Relaxed structures from a DFT study of Si on La's site in La2O3 (P-3m1)

They can include metastable forms and reference structures, such as a clean host or a free molecule. Learned potentials proposed many of the starting structures, and made any amorphous part.

A periodic cell (La47O72Si, charge +1), relaxed in HSE06:
120
Lattice="0 13.5758 0 11.757 -6.7879 0 0 -6.7879 -12.2783" pbc="T T T"
Si 1.96 -5.65 -11.64
O 1.96 -1.077 -11.451
O 5.916 -7.942 -11.447
O 9.832 -7.94 -11.367
O 7.808 -4.552 -11.361
O 11.754 -4.476 -11.364
O 5.846 -1.152 -11.367
O 9.761 -1.154 -11.447
O 7.869 2.236 -11.361
O 3.923 2.312 -11.364
O 1.96 -7.259 -11.306
O 0.565 -4.843 -11.315
O 3.355 -4.843 -11.315
La 7.852 -9.064 -10.749
La 5.795 -5.709 -10.693
La 9.801 -5.658 -10.73
La 0.091 -2.307 -10.703
La 3.829 -2.307 -10.703
La 7.826 -2.276 -10.75
La 5.876 1.13 -10.73
La 9.882 1.079 -10.693
La 1.96 1.159 -10.745
La 0.001 4.634 -10.704
La 3.919 4.635 -10.704
O 9.998 -10.306 -9.327
O 5.679 -3.518 -9.327
O 1.96 3.653 -9.346
O 7.799 -6.789 -9.216
O 9.821 -3.369 -9.219
O 0.007 -0.029 -9.23
O 3.913 -0.029 -9.231
O 7.878 -0.001 -9.216
O 5.856 3.42 -9.219
O 4.259 -6.963 -9.122
O 1.96 -2.993 -9.145
O 11.418 -0.176 -9.121
La 9.828 -7.913 -7.709
La 7.817 -4.559 -7.691
La 3.917 -4.54 -7.733
La 11.714 -4.484 -7.71
La 1.96 -1.113 -7.7
La 5.849 -1.125 -7.709
La 9.772 -1.134 -7.683
La 7.86 2.229 -7.691
La 3.963 2.304 -7.71
La 1.96 5.682 -7.748
La 5.905 5.654 -7.683
La 0.004 9.036 -7.733
O 9.788 -5.655 -7.061
O 7.758 -2.314 -7.065
O 5.889 1.133 -7.062
O 1.96 1.24 -7.102
O 7.919 4.474 -7.065
O 1.96 7.93 -7.097
O 11.73 -9.069 -7.013
O 5.879 -5.628 -6.979
O 3.947 -2.281 -7.013
O 9.798 1.16 -6.979
O 0.021 4.523 -7.011
O 3.899 4.523 -7.011
O 9.791 -7.91 -5.27
O 11.734 -4.52 -5.259
O 5.886 -1.122 -5.27
O 3.943 2.268 -5.259
O 1.96 5.692 -5.278
O 3.905 -4.545 -5.239
O 7.834 -4.528 -5.227
O 1.96 -1.101 -5.223
O 9.76 -1.137 -5.199
O 7.843 2.26 -5.227
O 5.917 5.651 -5.199
O 0.015 9.03 -5.239
La 1.96 1.172 -4.682
La 11.742 -9.063 -4.629
La 5.868 -5.652 -4.575
La 9.783 -5.667 -4.608
La 3.936 -2.275 -4.629
La 7.807 -2.274 -4.594
La 5.894 1.121 -4.608
La 9.809 1.135 -4.575
La 7.87 4.514 -4.594
La 0.011 4.554 -4.625
La 3.91 4.554 -4.625
La 1.96 7.918 -4.598
O 11.736 -6.767 -3.076
O 5.836 -3.352 -3.056
O 3.941 0.021 -3.076
O 1.96 3.397 -3.121
O 9.841 3.435 -3.056
O 1.96 10.243 -3.051
O 9.84 -3.444 -3.028
O 7.759 0.019 -3.009
O 5.837 3.344 -3.028
O 0.02 6.742 -3.035
O 3.9 6.742 -3.035
O 7.919 6.807 -3.009
La 11.715 -4.505 -1.724
La 1.96 -1.165 -1.749
La 3.962 2.283 -1.723
La 5.879 -1.122 -1.555
La 1.96 5.67 -1.557
La 9.798 5.665 -1.555
La 7.872 -4.553 -1.512
La 9.825 -1.146 -1.518
La 7.805 2.235 -1.512
La 11.754 2.303 -1.514
La 5.852 5.642 -1.518
La 3.923 9.091 -1.514
O 1.96 1.134 -1.037
O 7.858 -2.279 -0.899
O 9.802 1.131 -0.885
O 7.819 4.509 -0.899
O 5.875 7.919 -0.885
O 1.96 7.955 -0.897
O 9.89 -5.61 -0.826
O 3.829 -2.2 -0.846
O 5.787 1.178 -0.826
O 0.01 4.433 -0.847
O 3.91 4.433 -0.847
O 0.091 11.375 -0.846

A periodic cell (La47O72Si, charge -1), relaxed in HSE06:
120
Lattice="0 13.5758 0 11.757 -6.7879 0 0 -6.7879 -12.2783" pbc="T T T"
O 4.064 -4.434 -11.507
O 1.937 -1.077 -11.459
O 5.915 -7.96 -11.424
O 9.855 -7.962 -11.365
O 7.835 -4.567 -11.356
O 11.747 -4.553 -11.414
O 9.721 -1.175 -11.416
O 5.845 -1.118 -11.363
O 3.903 2.327 -11.403
O 7.803 2.265 -11.369
O 0.29 -4.995 -11.323
O 1.686 6.16 -11.331
La 5.804 -5.687 -10.751
La 3.853 -2.295 -10.765
La 7.852 -9.053 -10.735
La 9.808 -5.703 -10.725
La 0.094 -2.337 -10.692
La 7.783 -2.302 -10.741
La 11.689 -2.304 -10.743
La 9.727 1.082 -10.73
La 1.97 1.152 -10.747
La 5.817 1.162 -10.724
La 3.901 4.624 -10.683
Si 1.219 -6.076 -10.358
O 11.628 -0.075 -9.433
O 9.954 -10.264 -9.295
O 1.962 3.555 -9.346
O 7.916 -6.832 -9.164
O 5.853 -3.403 -9.18
O 9.855 -3.385 -9.237
O 0.018 0.019 -9.198
O 7.883 0.008 -9.204
O 3.903 0.117 -9.212
O 5.838 3.395 -9.22
O 4.267 -7.051 -9.125
O 1.913 -2.918 -9.138
La 3.895 -4.504 -7.777
La 9.805 -7.898 -7.692
La 7.817 -4.553 -7.697
La 5.887 -1.156 -7.722
La 9.803 -1.155 -7.71
La 1.959 -1.055 -7.666
La 7.877 2.209 -7.686
La 0.005 2.294 -7.674
La 3.963 2.274 -7.667
La 5.911 5.641 -7.681
La 2.061 5.736 -7.738
La 0.07 9.127 -7.703
O 7.872 -2.29 -7.084
O 9.883 1.125 -7.072
O 7.901 4.444 -7.062
O 0.066 4.575 -7.095
O 11.748 -9.025 -6.975
O 5.859 -5.627 -7.034
O 9.813 -5.636 -7.031
O 3.927 -2.243 -7.044
O 5.903 1.121 -7.039
O 1.972 1.255 -7.036
O 3.913 4.513 -6.986
O 1.981 7.989 -6.976
O 9.744 -7.918 -5.279
O 3.934 -4.492 -5.277
O 5.953 -1.173 -5.34
O 9.807 -1.143 -5.293
O 7.887 2.217 -5.26
O 1.994 5.751 -5.323
O 7.824 -4.526 -5.241
O 1.948 -1.04 -5.159
O 0.01 2.272 -5.211
O 3.95 2.255 -5.182
O 5.922 5.662 -5.217
O 0.008 9.074 -5.2
La 11.73 -9.008 -4.577
La 9.792 -5.669 -4.585
La 5.846 -5.644 -4.605
La 7.873 -2.261 -4.609
La 3.947 -2.213 -4.612
La 5.904 1.07 -4.576
La 9.833 1.102 -4.604
La 7.84 4.476 -4.6
La 0.08 4.568 -4.629
La 3.897 4.56 -4.579
La 2.005 7.969 -4.595
La 1.992 1.209 -4.503
O 4.217 -0.172 -3.187
O 1.936 3.698 -3.239
O 11.483 -6.886 -3.078
O 7.878 -0.065 -3.104
O 3.925 6.848 -3.115
O 5.848 -3.368 -3.018
O 9.817 -3.431 -3.026
O 11.736 -0.068 -3.047
O 5.923 3.36 -3.04
O 9.774 3.401 -3.041
O 7.85 6.795 -2.993
O 1.978 10.266 -3.037
O 2.008 1.163 -1.869
La 11.731 -4.593 -1.59
La 5.882 -1.167 -1.567
La 1.909 -1.113 -1.596
La 11.741 2.263 -1.56
La 9.749 5.647 -1.559
La 1.931 5.671 -1.583
La 7.824 -4.535 -1.547
La 9.837 -1.191 -1.529
La 7.847 2.238 -1.541
La 4.013 2.3 -1.536
La 5.874 5.684 -1.548
La 3.9 9.121 -1.538
O 3.9 4.576 -0.961
O 7.882 -2.286 -0.881
O 5.918 1.083 -0.92
O 9.806 1.09 -0.894
O 7.78 4.488 -0.875
O 5.845 7.94 -0.883
O 1.958 7.963 -0.934
O 0.007 11.302 -0.871
O 9.785 -5.637 -0.834
O 3.803 -2.162 -0.803
O 0.028 4.374 -0.816

A periodic cell (La47O72Si, charge +1), relaxed in DD-r2SCAN (22.5% exact exchange):
120
Lattice="0 13.59 0 11.7693 -6.795 0 0 -6.795 -12.2225" pbc="T T T"
Si 1.962 -5.658 -11.575
O 5.916 -7.947 -11.389
O 9.777 -1.152 -11.389
O 1.962 -1.088 -11.39
O 9.843 -7.949 -11.308
O 0.571 -4.853 -11.253
O 3.353 -4.853 -11.253
O 7.814 -4.558 -11.303
O 11.765 -4.481 -11.304
O 5.85 -1.153 -11.308
O 7.878 2.237 -11.303
O 3.928 2.314 -11.304
O 1.962 -7.262 -11.243
La 7.858 -9.073 -10.688
La 9.81 -5.665 -10.673
La 7.835 -2.278 -10.688
La 5.883 1.13 -10.673
La 1.962 1.157 -10.681
La 0.003 4.637 -10.651
La 3.921 4.637 -10.651
La 5.8 -5.713 -10.642
La 0.088 -2.312 -10.649
La 3.835 -2.313 -10.649
La 9.893 1.082 -10.642
O 9.989 -10.306 -9.279
O 5.704 -3.51 -9.279
O 1.962 3.631 -9.295
O 7.802 -6.799 -9.178
O 9.83 -3.364 -9.181
O 0.014 -0.034 -9.19
O 3.91 -0.034 -9.19
O 7.891 -0.004 -9.178
O 5.863 3.43 -9.181
O 4.241 -6.961 -9.068
O 1.962 -3.024 -9.087
O 11.451 -0.166 -9.068
La 9.837 -7.926 -7.681
La 7.821 -4.56 -7.665
La 3.911 -4.55 -7.706
La 11.731 -4.488 -7.684
La 1.962 -1.119 -7.663
La 5.856 -1.131 -7.681
La 7.872 2.235 -7.665
La 3.962 2.307 -7.684
La 1.962 5.696 -7.721
La 0.012 9.04 -7.706
La 9.784 -1.134 -7.647
La 5.909 5.661 -7.647
O 1.962 1.235 -7.069
O 1.962 7.937 -7.052
O 11.741 -9.08 -6.984
O 9.799 -5.661 -7.04
O 5.885 -5.633 -6.952
O 3.952 -2.285 -6.984
O 7.77 -2.314 -7.034
O 5.894 1.134 -7.04
O 9.808 1.162 -6.952
O 0.022 4.526 -6.983
O 3.901 4.526 -6.983
O 7.923 4.481 -7.034
O 9.8 -7.919 -5.239
O 3.91 -4.55 -5.21
O 7.843 -4.533 -5.201
O 11.747 -4.526 -5.228
O 1.962 -1.108 -5.188
O 5.892 -1.124 -5.239
O 9.773 -1.137 -5.171
O 3.946 2.269 -5.228
O 7.85 2.262 -5.201
O 1.962 5.696 -5.245
O 5.919 5.658 -5.171
O 0.013 9.04 -5.21
La 1.962 1.17 -4.652
La 11.751 -9.076 -4.602
La 9.792 -5.673 -4.587
La 3.942 -2.281 -4.602
La 7.82 -2.277 -4.564
La 5.901 1.122 -4.587
La 7.873 4.518 -4.564
La 0.011 4.557 -4.599
La 3.913 4.557 -4.599
La 1.962 7.928 -4.565
La 5.875 -5.657 -4.547
La 9.818 1.138 -4.547
O 11.753 -6.775 -3.06
O 3.94 0.02 -3.06
O 1.962 3.396 -3.099
O 5.848 -3.361 -3.036
O 9.841 -3.44 -3.017
O 7.776 0.016 -2.996
O 5.852 3.355 -3.017
O 9.845 3.434 -3.037
O 0.018 6.754 -3.014
O 3.906 6.754 -3.014
O 7.917 6.811 -2.996
O 1.962 10.239 -3.035
La 11.731 -4.512 -1.717
La 1.962 -1.164 -1.743
La 3.962 2.283 -1.718
La 5.884 -1.124 -1.552
La 1.962 5.673 -1.552
La 9.809 5.671 -1.552
La 7.877 -4.554 -1.51
La 9.832 -1.147 -1.517
La 7.816 2.241 -1.51
La 11.768 2.299 -1.511
La 5.861 5.648 -1.517
La 3.925 9.094 -1.511
O 1.962 1.134 -1.022
O 7.863 -2.279 -0.895
O 9.811 1.132 -0.881
O 7.83 4.516 -0.895
O 5.881 7.927 -0.881
O 1.962 7.957 -0.89
O 9.901 -5.615 -0.826
O 3.831 -2.203 -0.845
O 5.792 1.18 -0.826
O 0.009 4.434 -0.845
O 3.915 4.434 -0.845
O 0.093 11.387 -0.845

A periodic cell (La47O72Si, charge -1), relaxed in DD-r2SCAN (22.5% exact exchange):
120
Lattice="0 13.59 0 11.7693 -6.795 0 0 -6.795 -12.2225" pbc="T T T"
O 5.908 -7.971 -11.374
O 11.752 -4.559 -11.359
O 4.056 -4.445 -11.446
O 9.73 -1.174 -11.361
O 1.932 -1.083 -11.405
O 9.856 -7.97 -11.311
O 0.288 -5.005 -11.266
O 7.838 -4.571 -11.309
O 5.845 -1.12 -11.317
O 3.902 2.327 -11.345
O 7.804 2.266 -11.32
O 1.682 6.168 -11.273
La 7.85 -9.063 -10.681
La 5.808 -5.694 -10.699
La 9.808 -5.708 -10.675
La 3.854 -2.299 -10.712
La 7.784 -2.304 -10.691
La 11.695 -2.309 -10.694
La 1.965 1.148 -10.693
La 9.729 1.086 -10.681
La 5.821 1.158 -10.674
La 0.086 -2.339 -10.643
La 3.896 4.629 -10.638
Si 1.215 -6.084 -10.313
O 11.645 -0.07 -9.388
O 9.941 -10.271 -9.256
O 1.955 3.543 -9.296
O 5.859 -3.405 -9.154
O 9.85 -3.39 -9.203
O 0.016 0.007 -9.164
O 7.876 0.006 -9.175
O 3.9 0.096 -9.173
O 5.844 3.404 -9.179
O 4.255 -7.048 -9.08
O 7.902 -6.838 -9.136
O 1.913 -2.942 -9.09
La 3.873 -4.525 -7.77
La 9.812 -7.913 -7.669
La 7.814 -4.556 -7.677
La 5.879 -1.159 -7.698
La 9.803 -1.156 -7.686
La 7.874 2.215 -7.663
La 0 2.294 -7.651
La 2.052 5.741 -7.708
La 0.068 9.127 -7.68
La 1.957 -1.062 -7.635
La 3.955 2.279 -7.642
La 5.911 5.647 -7.649
O 7.869 -2.29 -7.061
O 9.882 1.125 -7.053
O 0.054 4.577 -7.072
O 11.752 -9.04 -6.954
O 5.854 -5.631 -7.013
O 9.814 -5.645 -7.017
O 3.925 -2.258 -7.022
O 5.899 1.123 -7.018
O 1.967 1.25 -7.01
O 3.909 4.516 -6.959
O 7.902 4.452 -7.035
O 1.97 7.987 -6.936
O 9.751 -7.927 -5.256
O 3.925 -4.505 -5.252
O 5.946 -1.171 -5.311
O 9.808 -1.143 -5.271
O 1.986 5.745 -5.287
O 7.825 -4.531 -5.223
O 7.884 2.221 -5.237
O 0.001 2.271 -5.194
O 3.944 2.256 -5.161
O 11.766 2.284 -5.179
O 5.917 5.668 -5.19
O 1.944 -1.05 -5.139
La 11.736 -9.025 -4.556
La 9.794 -5.675 -4.569
La 5.844 -5.647 -4.587
La 7.871 -2.266 -4.588
La 3.941 -2.228 -4.595
La 5.9 1.075 -4.557
La 9.833 1.104 -4.584
La 7.842 4.485 -4.575
La 0.063 4.565 -4.607
La 3.896 4.558 -4.552
La 1.994 7.972 -4.563
La 1.986 1.202 -4.478
O 4.185 -0.161 -3.167
O 1.924 3.671 -3.212
O 11.51 -6.887 -3.069
O 7.877 -0.061 -3.088
O 3.92 6.849 -3.091
O 5.849 -3.375 -3.018
O 9.819 -3.425 -3.029
O 11.741 -0.064 -3.036
O 5.92 3.367 -3.038
O 9.782 3.403 -3.034
O 7.857 6.802 -2.992
O 1.97 10.262 -3.032
O 2 1.16 -1.835
La 11.745 -4.595 -1.591
La 7.826 -4.539 -1.552
La 5.88 -1.167 -1.568
La 1.907 -1.111 -1.6
La 11.748 2.263 -1.563
La 1.928 5.674 -1.581
La 5.871 5.687 -1.554
La 9.756 5.654 -1.558
La 9.838 -1.19 -1.531
La 7.848 2.238 -1.545
La 4.002 2.295 -1.534
La 3.897 9.124 -1.538
O 3.897 4.577 -0.963
O 7.88 -2.288 -0.886
O 5.917 1.083 -0.924
O 9.81 1.092 -0.897
O 7.786 4.495 -0.883
O 5.847 7.948 -0.889
O 1.953 7.968 -0.933
O 0.001 11.312 -0.874
O 9.79 -5.641 -0.839
O 3.801 -2.171 -0.807
O 0.017 4.382 -0.817

A periodic cell (La47O72Si, charge +1), relaxed in r2SCAN:
120
Lattice="0 13.632 0 11.8057 -6.816 0 0 -6.816 -12.2535" pbc="T T T"
Si 1.968 -5.675 -11.596
O 5.933 -7.971 -11.417
O 9.809 -1.155 -11.417
O 1.968 -1.092 -11.419
O 9.873 -7.973 -11.338
O 1.967 -7.288 -11.26
O 0.569 -4.865 -11.27
O 3.368 -4.867 -11.271
O 7.839 -4.572 -11.332
O 11.801 -4.495 -11.333
O 5.868 -1.157 -11.338
O 7.902 2.244 -11.332
O 3.94 2.321 -11.333
La 7.882 -9.101 -10.714
La 5.818 -5.73 -10.668
La 9.84 -5.682 -10.699
La 0.088 -2.32 -10.676
La 3.848 -2.32 -10.676
La 7.859 -2.285 -10.714
La 5.901 1.134 -10.699
La 9.923 1.087 -10.668
La 1.968 1.16 -10.706
La 0.004 4.652 -10.677
La 3.932 4.651 -10.677
O 10.018 -10.337 -9.302
O 5.723 -3.52 -9.302
O 1.968 3.641 -9.319
O 7.826 -6.821 -9.201
O 9.86 -3.374 -9.203
O 0.014 -0.034 -9.213
O 3.922 -0.035 -9.213
O 7.916 -0.005 -9.201
O 5.882 3.442 -9.203
O 4.256 -6.983 -9.09
O 1.968 -3.031 -9.109
O 11.485 -0.167 -9.09
La 9.867 -7.95 -7.703
La 3.924 -4.564 -7.73
La 7.845 -4.574 -7.687
La 11.767 -4.502 -7.706
La 1.968 -1.121 -7.684
La 5.874 -1.134 -7.703
La 9.813 -1.138 -7.668
La 7.896 2.242 -7.687
La 3.975 2.314 -7.706
La 1.968 5.713 -7.744
La 5.928 5.678 -7.668
La 0.012 9.068 -7.73
O 9.829 -5.679 -7.059
O 5.913 1.137 -7.059
O 1.968 1.24 -7.087
O 1.968 7.962 -7.074
O 11.777 -9.109 -7.002
O 5.903 -5.65 -6.97
O 3.964 -2.293 -7.002
O 7.793 -2.321 -7.05
O 9.838 1.166 -6.97
O 0.023 4.539 -7.001
O 3.913 4.539 -7.001
O 7.948 4.495 -7.05
O 9.832 -7.943 -5.253
O 5.91 -1.127 -5.253
O 1.968 5.714 -5.26
O 3.922 -4.565 -5.225
O 7.867 -4.547 -5.215
O 11.783 -4.539 -5.242
O 1.968 -1.111 -5.2
O 9.803 -1.141 -5.183
O 3.959 2.277 -5.242
O 7.875 2.269 -5.215
O 5.938 5.675 -5.183
O 0.014 9.067 -5.225
La 1.968 1.174 -4.664
La 11.787 -9.105 -4.613
La 5.893 -5.674 -4.558
La 9.822 -5.691 -4.597
La 3.954 -2.289 -4.613
La 7.843 -2.284 -4.574
La 5.919 1.125 -4.597
La 9.849 1.142 -4.558
La 7.898 4.532 -4.574
La 0.011 4.572 -4.609
La 3.924 4.572 -4.609
La 1.968 7.952 -4.575
O 11.788 -6.795 -3.065
O 3.953 0.021 -3.065
O 1.968 3.407 -3.108
O 9.87 -3.451 -3.024
O 5.865 -3.371 -3.046
O 7.798 0.017 -3.002
O 5.871 3.365 -3.024
O 9.876 3.445 -3.046
O 0.02 6.775 -3.023
O 3.916 6.775 -3.023
O 7.944 6.833 -3.002
O 1.968 10.268 -3.042
La 1.968 -1.167 -1.751
La 11.767 -4.526 -1.724
La 3.975 2.29 -1.724
La 5.901 -1.127 -1.558
La 1.968 5.69 -1.558
La 9.84 5.689 -1.558
La 7.902 -4.568 -1.517
La 9.862 -1.151 -1.524
La 7.84 2.248 -1.517
La 5.88 5.665 -1.524
La -0.001 9.123 -1.517
La 3.937 9.123 -1.517
O 1.968 1.137 -1.021
O 7.886 -2.286 -0.897
O 9.842 1.135 -0.884
O 7.855 4.53 -0.897
O 1.968 7.981 -0.89
O 5.899 7.951 -0.885
O 9.932 -5.632 -0.828
O 3.842 -2.21 -0.848
O 5.81 1.184 -0.828
O 0.009 4.448 -0.848
O 3.927 4.448 -0.848
O 0.093 11.422 -0.848

A periodic cell (La47O72Si, charge -1), relaxed in r2SCAN:
120
Lattice="0 13.632 0 11.8057 -6.816 0 0 -6.816 -12.2535" pbc="T T T"
O 4.063 -4.461 -11.469
O 5.926 -7.997 -11.401
O 11.788 -4.572 -11.389
O 9.763 -1.176 -11.389
O 1.937 -1.086 -11.433
O 3.915 2.335 -11.375
O 9.887 -7.994 -11.34
O 0.293 -5.011 -11.294
O 7.862 -4.585 -11.338
O 5.865 -1.124 -11.345
O 7.829 2.272 -11.349
O 1.697 6.185 -11.302
La 7.876 -9.092 -10.706
La 5.827 -5.712 -10.724
La 9.839 -5.724 -10.701
La 0.085 -2.347 -10.671
La 3.866 -2.304 -10.737
La 7.811 -2.31 -10.715
La 11.734 -2.316 -10.718
La 9.762 1.091 -10.706
La 1.971 1.154 -10.717
La 5.839 1.161 -10.699
La 3.906 4.642 -10.665
Si 1.226 -6.099 -10.339
O 11.684 -0.068 -9.405
O 9.97 -10.301 -9.28
O 1.962 3.549 -9.322
O 7.924 -6.859 -9.16
O 5.877 -3.417 -9.175
O 9.882 -3.402 -9.227
O 0.016 0.008 -9.186
O 7.901 0.006 -9.198
O 3.909 0.096 -9.199
O 5.861 3.413 -9.201
O 4.263 -7.069 -9.103
O 1.915 -2.955 -9.114
La 3.888 -4.537 -7.792
La 9.841 -7.938 -7.691
La 7.838 -4.571 -7.698
La 5.899 -1.164 -7.72
La 9.835 -1.159 -7.707
La 1.961 -1.065 -7.657
La 7.897 2.222 -7.685
La -0.001 2.299 -7.672
La 3.967 2.286 -7.664
La 5.928 5.664 -7.672
La 2.057 5.759 -7.73
La 0.066 9.155 -7.702
O 7.895 -2.298 -7.079
O 9.911 1.129 -7.07
O 7.925 4.466 -7.053
O 0.054 4.589 -7.09
O 11.786 -9.067 -6.971
O 9.844 -5.663 -7.035
O 5.872 -5.649 -7.031
O 3.937 -2.264 -7.042
O 5.916 1.125 -7.037
O 1.973 1.253 -7.025
O 3.92 4.529 -6.977
O 1.977 8.013 -6.959
O 9.78 -7.951 -5.269
O 3.938 -4.518 -5.267
O 5.964 -1.177 -5.325
O 9.839 -1.147 -5.284
O 7.907 2.227 -5.25
O 1.992 5.764 -5.302
O 7.848 -4.546 -5.236
O 1.949 -1.053 -5.153
O 0.001 2.277 -5.207
O 3.957 2.263 -5.175
O 11.802 2.291 -5.194
O 5.935 5.685 -5.203
La 11.772 -9.052 -4.566
La 5.861 -5.665 -4.597
La 9.824 -5.692 -4.579
La 7.896 -2.273 -4.598
La 3.952 -2.234 -4.605
La 5.918 1.077 -4.566
La 9.863 1.108 -4.594
La 7.865 4.498 -4.585
La 0.064 4.579 -4.617
La 3.907 4.573 -4.562
La 2 7.997 -4.575
La 1.992 1.206 -4.492
O 4.198 -0.161 -3.177
O 1.931 3.681 -3.224
O 11.546 -6.907 -3.077
O 7.899 -0.063 -3.097
O 3.932 6.87 -3.101
O 5.866 -3.384 -3.023
O 9.847 -3.436 -3.037
O 11.778 -0.065 -3.043
O 5.94 3.378 -3.043
O 9.811 3.414 -3.042
O 7.881 6.823 -2.997
O 1.976 10.293 -3.041
O 2.007 1.164 -1.83
La 7.85 -4.554 -1.558
La 11.78 -4.609 -1.596
La 5.898 -1.172 -1.573
La 1.913 -1.116 -1.605
La 7.872 2.246 -1.551
La 11.784 2.27 -1.569
La 1.933 5.693 -1.587
La 5.891 5.704 -1.56
La 9.786 5.672 -1.564
La 9.868 -1.193 -1.538
La 4.015 2.303 -1.537
La 3.91 9.152 -1.545
O 3.909 4.591 -0.963
O 7.905 -2.295 -0.887
O 5.935 1.086 -0.924
O 9.839 1.096 -0.9
O 7.812 4.509 -0.883
O 1.96 7.993 -0.935
O 5.865 7.971 -0.891
O 0.002 11.348 -0.876
O 9.821 -5.658 -0.841
O 3.814 -2.178 -0.812
O 0.018 4.397 -0.822
